Relaxed crystal structures

Bi4Te5 (P4/mmm), relaxed in r2SCAN+rVV10:
{"group": "P4/mmm", "cell": {"a": 4.497, "c": 15.679}, "sites": [["Bi", "2g", 0, 0, 0.403], ["Bi", "2h", 0.5, 0.5, 0.1839], ["Te", "1a", 0, 0, 0], ["Te", "2g", 0, 0, 0.1877], ["Te", "2h", 0.5, 0.5, 0.3778]]}

Bi4Te5 (P-3m1), relaxed in r2SCAN+rVV10:
{"group": "P-3m1", "cell": {"a": 4.407, "c": 56.152}, "sites": [["Te", "1a", 0, 0, 0], ["Bi", "2d", "1/3", "2/3", 0.0362], ["Te", "2d", "2/3", "1/3", 0.0666], ["Te", "2c", 0, 0, 0.1191], ["Bi", "2d", "1/3", "2/3", 0.1495], ["Te", "2d", "2/3", "1/3", 0.1857], ["Bi", "2c", 0, 0, 0.2219], ["Te", "2d", "1/3", "2/3", 0.2523], ["Te", "2d", "2/3", "1/3", 0.3048], ["Bi", "2c", 0, 0, 0.3351], ["Te", "2d", "1/3", "2/3", 0.3714], ["Bi", "2d", "2/3", "1/3", 0.4073], ["Te", "2c", 0, 0, 0.438], ["Bi", "2d", "1/3", "2/3", 0.4852]]}

Bi4Te5 (P-3m1), relaxed in HSE06+D3:
{"group": "P-3m1", "cell": {"a": 4.339, "c": 53.75}, "sites": [["Te", "1a", 0, 0, 0], ["Bi", "2d", "1/3", "2/3", 0.037], ["Te", "2d", "2/3", "1/3", 0.0685], ["Te", "2c", 0, 0, 0.1173], ["Bi", "2d", "1/3", "2/3", 0.1488], ["Te", "2d", "2/3", "1/3", 0.1858], ["Bi", "2c", 0, 0, 0.2227], ["Te", "2d", "1/3", "2/3", 0.2543], ["Te", "2d", "2/3", "1/3", 0.303], ["Bi", "2c", 0, 0, 0.3343], ["Te", "2d", "1/3", "2/3", 0.3716], ["Bi", "2d", "2/3", "1/3", 0.4082], ["Te", "2c", 0, 0, 0.4399], ["Bi", "2d", "1/3", "2/3", 0.4847]]}

Bi4Te5 (P-3m1), relaxed in r2SCAN+rVV10:
{"group": "P-3m1", "cell": {"a": 4.644, "c": 16.449}, "sites": [["Te", "1a", 0, 0, 0], ["Bi", "2d", "1/3", "2/3", 0.1078], ["Te", "2d", "2/3", "1/3", 0.209], ["Bi", "2c", 0, 0, 0.3303], ["Te", "2d", "1/3", "2/3", 0.4218]]}

Bi4Te5 (C2/m), relaxed in r2SCAN+rVV10:
{"group": "C2/m", "cell": {"a": 14.693, "b": 4.367, "c": 10.379, "beta": 109.14}, "sites": [["Te", "2a", 0, 0, 0], ["Bi", "4i", 0.662, 0, 0.1067], ["Te", "4i", 0.3171, 0, 0.1947], ["Bi", "4i", 0.9961, 0, 0.3456], ["Te", "4i", 0.6433, 0, 0.4011]]}

Bi4Te5 (C2/m), relaxed in r2SCAN+rVV10:
{"group": "C2/m", "cell": {"a": 22.902, "b": 13.243, "c": 10.704, "beta": 104.87}, "sites": [["Te", "2a", 0, 0, 0], ["Te", "4g", 0, 0.3364, 0], ["Te", "4i", 0.3301, 0, -0.0027], ["Te", "8j", 0.334, 0.3342, 0.0022], ["Bi", "4i", 0.1328, 0, 0.1909], ["Bi", "8j", 0.1321, 0.3307, 0.1933], ["Bi", "4i", 0.4708, 0, 0.1933], ["Bi", "8j", 0.4682, 0.3382, 0.2091], ["Bi", "4i", 0.7943, 0, 0.1932], ["Bi", "8j", 0.8006, 0.3324, 0.1975], ["Te", "4i", 0.2638, 0, 0.3591], ["Te", "8j", 0.2625, 0.3338, 0.3599], ["Te", "4i", 0.5982, 0, 0.3597], ["Te", "8j", 0.5991, 0.3331, 0.3617], ["Bi", "4i", 0.9387, 0, 0.3942], ["Te", "8j", 0.9307, 0.3341, 0.3612]]}

Bi4Te5 (C2/m), relaxed in HSE06+D3:
{"group": "C2/m", "cell": {"a": 21.983, "b": 13.041, "c": 10.235, "beta": 103.04}, "sites": [["Te", "2a", 0, 0, 0], ["Te", "4g", 0, 0.3358, 0], ["Te", "4i", 0.3325, 0, 0], ["Te", "8j", 0.3337, 0.3334, 0.0005], ["Bi", "4i", 0.1323, 0, 0.1984], ["Bi", "8j", 0.1317, 0.334, 0.2007], ["Bi", "4i", 0.4662, 0, 0.1961], ["Bi", "8j", 0.4664, 0.3358, 0.2083], ["Bi", "4i", 0.7995, 0, 0.2083], ["Bi", "8j", 0.8, 0.3322, 0.2017], ["Te", "4i", 0.2627, 0, 0.3739], ["Te", "8j", 0.2619, 0.3344, 0.3763], ["Te", "4i", 0.596, 0, 0.3754], ["Te", "8j", 0.5968, 0.3325, 0.3759], ["Bi", "4i", 0.9335, 0, 0.3965], ["Te", "8j", 0.9294, 0.3332, 0.3751]]}

Bi4Te5 (P-3m1), relaxed in r2SCAN+rVV10:
{"group": "P-3m1", "cell": {"a": 4.406, "c": 112.529}, "sites": [["Te", "2d", "1/3", "2/3", 0.0131], ["Bi", "2c", 0, 0, 0.0283], ["Te", "2d", "2/3", "1/3", 0.0464], ["Bi", "2d", "1/3", "2/3", 0.0645], ["Te", "2c", 0, 0, 0.0796], ["Te", "2d", "2/3", "1/3", 0.1058], ["Bi", "2d", "1/3", "2/3", 0.121], ["Te", "2c", 0, 0, 0.1391], ["Bi", "2d", "2/3", "1/3", 0.1572], ["Te", "2d", "1/3", "2/3", 0.1724], ["Te", "2c", 0, 0, 0.1986], ["Bi", "2d", "2/3", "1/3", 0.2137], ["Te", "2d", "1/3", "2/3", 0.2318], ["Bi", "2c", 0, 0, 0.2499], ["Te", "2d", "2/3", "1/3", 0.2651], ["Te", "2d", "1/3", "2/3", 0.2913], ["Bi", "2c", 0, 0, 0.3065], ["Te", "2d", "2/3", "1/3", 0.3246], ["Bi", "2d", "1/3", "2/3", 0.3426], ["Te", "2c", 0, 0, 0.3578], ["Te", "2d", "2/3", "1/3", 0.384], ["Bi", "2d", "1/3", "2/3", 0.3991], ["Te", "2c", 0, 0, 0.4173], ["Bi", "2d", "2/3", "1/3", 0.4351], ["Te", "2d", "1/3", "2/3", 0.4505], ["Bi", "2c", 0, 0, 0.4738], ["Bi", "2d", "2/3", "1/3", 0.4885]]}

Bi4Te5 (P21/m), relaxed in r2SCAN+rVV10:
{"group": "P2_1/m", "cell": {"a": 10.798, "b": 4.424, "c": 13.188, "beta": 87.63}, "sites": [["Te", "2e", 0.75, 0.25, 0.202], ["Bi", "2e", 0.9443, 0.75, 0.1394], ["Te", "2e", 0.1438, 0.25, 0.0796], ["Bi", "2e", 0.4014, 0.75, 0.0197], ["Te", "2e", 0.6485, 0.75, 0.4846], ["Bi", "2e", 0.831, 0.25, 0.4178], ["Te", "2e", 0.0468, 0.75, 0.3606], ["Bi", "2e", 0.2642, 0.25, 0.2994], ["Te", "2e", 0.4509, 0.75, 0.2405]]}

Bi4Te5 (C2/m), relaxed in r2SCAN+rVV10:
{"group": "C2/m", "cell": {"a": 24.6, "b": 4.411, "c": 29.068, "beta": 92}, "sites": [["Te", "2a", 0, 0, 0], ["Bi", "4i", 0.5978, 0, 0.9991], ["Te", "4i", 0.1837, 0, 0.9923], ["Te", "4i", 0.4243, 0, 0.1117], ["Bi", "4i", 0.0225, 0, 0.1108], ["Bi", "4i", 0.8271, 0, 0.1132], ["Te", "4i", 0.6082, 0, 0.1046], ["Te", "4i", 0.2409, 0, 0.1203], ["Te", "4i", 0.8493, 0, 0.224], ["Bi", "4i", 0.4475, 0, 0.2224], ["Bi", "4i", 0.2517, 0, 0.2253], ["Te", "4i", 0.0331, 0, 0.2157], ["Te", "4i", 0.6659, 0, 0.2334], ["Te", "4i", 0.2754, 0, 0.3364], ["Bi", "4i", 0.8731, 0, 0.3352], ["Bi", "4i", 0.6755, 0, 0.3386], ["Te", "4i", 0.4591, 0, 0.3271], ["Te", "4i", 0.0897, 0, 0.3439], ["Te", "4i", 0.6991, 0, 0.4487], ["Bi", "4i", 0.2899, 0, 0.4449], ["Te", "4i", 0.8803, 0, 0.4392], ["Bi", "4i", 0.084, 0, 0.4469], ["Bi", "4i", 0.4975, 0, 0.4474]]}

Bi8Te7 (C2/m), relaxed in r2SCAN+rVV10:
{"group": "C2/m", "cell": {"a": 19.274, "b": 4.433, "c": 14.424, "beta": 121.73}, "sites": [["Te", "2a", 0, 0, 0], ["Bi", "4i", 0.3976, 0, 0.8026], ["Te", "4i", 0.8041, 0, 0.6353], ["Te", "4i", 0.729, 0, 0.1146], ["Bi", "4i", 0.1342, 0, 0.9357], ["Te", "4i", 0.5359, 0, 0.7597], ["Bi", "4i", 0.3451, 0, 0.348], ["Bi", "4i", 0.9288, 0, 0.5182]]}

Bi4Te5 (R3m), relaxed in r2SCAN+rVV10:
{"group": "R3m", "cell": {"a": 8.802, "c": 42.453}, "sites": [["Bi", "3a", 0, 0, 0], ["Bi", "3a", 0, 0, 0.164], ["Bi", "3a", 0, 0, 0.441], ["Bi", "9b", 0.1615, 0.8385, 0.4849], ["Bi", "9b", 0.1664, 0.8336, 0.3426], ["Bi", "9b", 0.1657, 0.8343, 0.9145], ["Te", "3a", 0, 0, 0.2933], ["Te", "3a", 0, 0, 0.7157], ["Te", "3a", 0, 0, 0.8735], ["Te", "9b", 0.1634, 0.8366, 0.6253], ["Te", "9b", 0.1638, 0.8362, 0.0471], ["Te", "9b", 0.1699, 0.8301, 0.2069], ["Te", "9b", 0.1708, 0.8292, 0.7837]]}

Bi4Te5 (R3m), relaxed in HSE06+D3:
{"group": "R3m", "cell": {"a": 8.627, "c": 41.081}, "sites": [["Bi", "3a", 0, 0, 0], ["Bi", "3a", 0, 0, 0.1628], ["Bi", "3a", 0, 0, 0.4387], ["Bi", "9b", 0.1613, 0.8387, 0.484], ["Bi", "9b", 0.1671, 0.8329, 0.3439], ["Bi", "9b", 0.1658, 0.8342, 0.9143], ["Te", "3a", 0, 0, 0.2941], ["Te", "3a", 0, 0, 0.7186], ["Te", "3a", 0, 0, 0.8719], ["Te", "9b", 0.1597, 0.8403, 0.6253], ["Te", "9b", 0.1612, 0.8388, 0.0492], ["Te", "9b", 0.1733, 0.8267, 0.2066], ["Te", "9b", 0.1716, 0.8284, 0.7815]]}
